Relaxed crystal structures

BaYFe4O7 (C2), relaxed in r2SCAN+U:
{"group": "C2", "cell": {"a": 8.54, "b": 9.407, "c": 6.028, "beta": 132.32}, "sites": [["Ba", "2a", 0, 0, 0], ["Y", "2b", 0, 0.2525, 0.5], ["Fe", "4c", 0.0235, 0.6463, 0.7467], ["Fe", "4c", 0.245, 0.3887, 0.2598], ["O", "2a", 0, 0.5217, 0], ["O", "2b", 0, 0.0151, 0.5], ["O", "2b", 0, 0.4977, 0.5], ["O", "4c", 0.1965, 0.778, 0.4074], ["O", "4c", 0.2011, 0.2291, 0.0032]]}

Y3Fe5O12 (C2), relaxed in r2SCAN+U:
{"group": "C2", "cell": {"a": 8.919, "b": 9.068, "c": 6.141, "beta": 90.58}, "sites": [["Y", "2a", 0, 0, 0], ["Y", "4c", 0.1818, 0.4912, 0.6435], ["Fe", "2b", 0, 0.1053, 0.5], ["Fe", "4c", 0.1211, 0.6741, 0.1904], ["Fe", "4c", 0.2426, 0.3203, 0.2366], ["O", "4c", 0.0806, 0.4684, 0.3008], ["O", "4c", 0.0948, 0.6773, 0.8486], ["O", "4c", 0.1063, 0.1496, 0.2369], ["O", "4c", 0.1227, 0.9791, 0.666], ["O", "4c", 0.2142, 0.8728, 0.0727], ["O", "4c", 0.2241, 0.7378, 0.4483]]}

BaFe4O7 (P312), relaxed in r2SCAN+U:
{"group": "P312", "cell": {"a": 5.151, "c": 6.955}, "sites": [["Ba", "1d", "1/3", "2/3", 0.5], ["Fe", "1c", "1/3", "2/3", 0], ["Fe", "1e", "2/3", "1/3", 0], ["Fe", "2g", 0, 0, 0.2321], ["O", "1b", 0, 0, 0.5], ["O", "6l", 0.3495, -0.0036, 0.1637]]}
